Relaxed structures from a DFT study of the etch step (*Si)2(*SiCl)Si• + FNO(g) → (*Si)2(*SiCl)SiF + NO(g) (the dangling bond taking F from FNO) on Si(100)-(2×1), with one Cl on each dimer atom

They can include metastable forms, forms that only their symmetry keeps from distorting, and reference structures, such as a clean host or a free molecule. Many lattices were held, and may come from another functional. Learned potentials proposed many of the starting structures, and made any amorphous part.

A slab (7 Cl, 1 F, 16 H, 1 N, 1 O and 56 Si atoms, net moment 1 μB), relaxed in r2SCAN+rVV10 with the first 32 atoms held:
82
Lattice="10.8715 0 0 0 10.8715 0 0 0 27.5" pbc="T T F"
H 0.805 0.805 6.004
H 6.24 0.804 6
H 1.913 1.913 6.004
H 7.35 1.914 6
H 3.523 3.523 6.004
H 8.958 3.522 6
H 4.63 4.63 6.004
H 10.068 4.632 6
H 0.804 6.24 6
H 6.241 6.241 6.004
H 1.914 7.35 6
H 7.348 7.348 6.004
H 3.522 8.958 6
H 8.959 8.959 6.004
H 4.632 10.068 6
H 10.066 10.066 6.004
Si 0 0 6.927
Si 5.436 0 6.927
Si 2.718 2.718 6.927
Si 8.154 2.718 6.927
Si 0 5.436 6.927
Si 5.436 5.436 6.927
Si 2.718 8.154 6.927
Si 8.154 8.154 6.927
Si 4.077 1.359 8.286
Si 9.513 1.359 8.286
Si 1.359 4.077 8.286
Si 6.795 4.077 8.286
Si 4.077 6.795 8.286
Si 9.513 6.795 8.286
Si 1.359 9.513 8.286
Si 6.795 9.513 8.286
Si 8.131 0.022 9.641
Si 5.459 2.694 9.64
Si 10.85 2.74 9.64
Si 8.175 5.414 9.641
Si 2.696 5.458 9.64
Si 0.021 8.132 9.64
Si 5.414 8.176 9.64
Si 2.74 10.852 9.641
Si 1.36 1.362 10.92
Si 4.077 4.076 10.915
Si 6.793 6.796 10.918
Si 9.512 9.513 10.918
Si 6.795 1.357 11.075
Si 9.512 4.075 11.073
Si 1.358 6.795 11.072
Si 4.079 9.515 11.072
Si 0 0.002 12.238
Si 2.722 2.721 12.24
Si 5.435 5.433 12.235
Si 8.151 8.155 12.239
Si 5.438 -0.001 12.474
Si 8.156 2.714 12.47
Si -0.001 5.435 12.466
Si 2.719 8.156 12.463
Si 9.579 1.29 13.723
Si 4.013 1.425 13.721
Si 1.424 4.014 13.718
Si 6.73 4.14 13.713
Si 4.14 6.73 13.711
Si 9.445 6.858 13.713
Si 6.862 9.446 13.726
Si 1.296 9.58 13.713
Si 2.212 0.505 14.931
Si 0.504 2.218 14.929
Si 4.937 3.221 14.93
Si 3.226 4.932 14.923
Si 7.649 5.936 14.926
Si 5.937 7.643 14.925
Si 10.377 8.648 14.925
Si 8.666 10.36 14.936
F 2.836 5.339 16.428
Cl 0.032 8.118 16.842
Cl 2.703 0.01 16.865
Cl 0.021 2.744 16.857
Cl 5.454 2.729 16.86
Cl 8.14 5.443 16.861
Cl 5.415 8.108 16.861
Cl 8.179 10.851 16.874
N 2.775 3.833 18.92
O 3.657 4.465 19.298
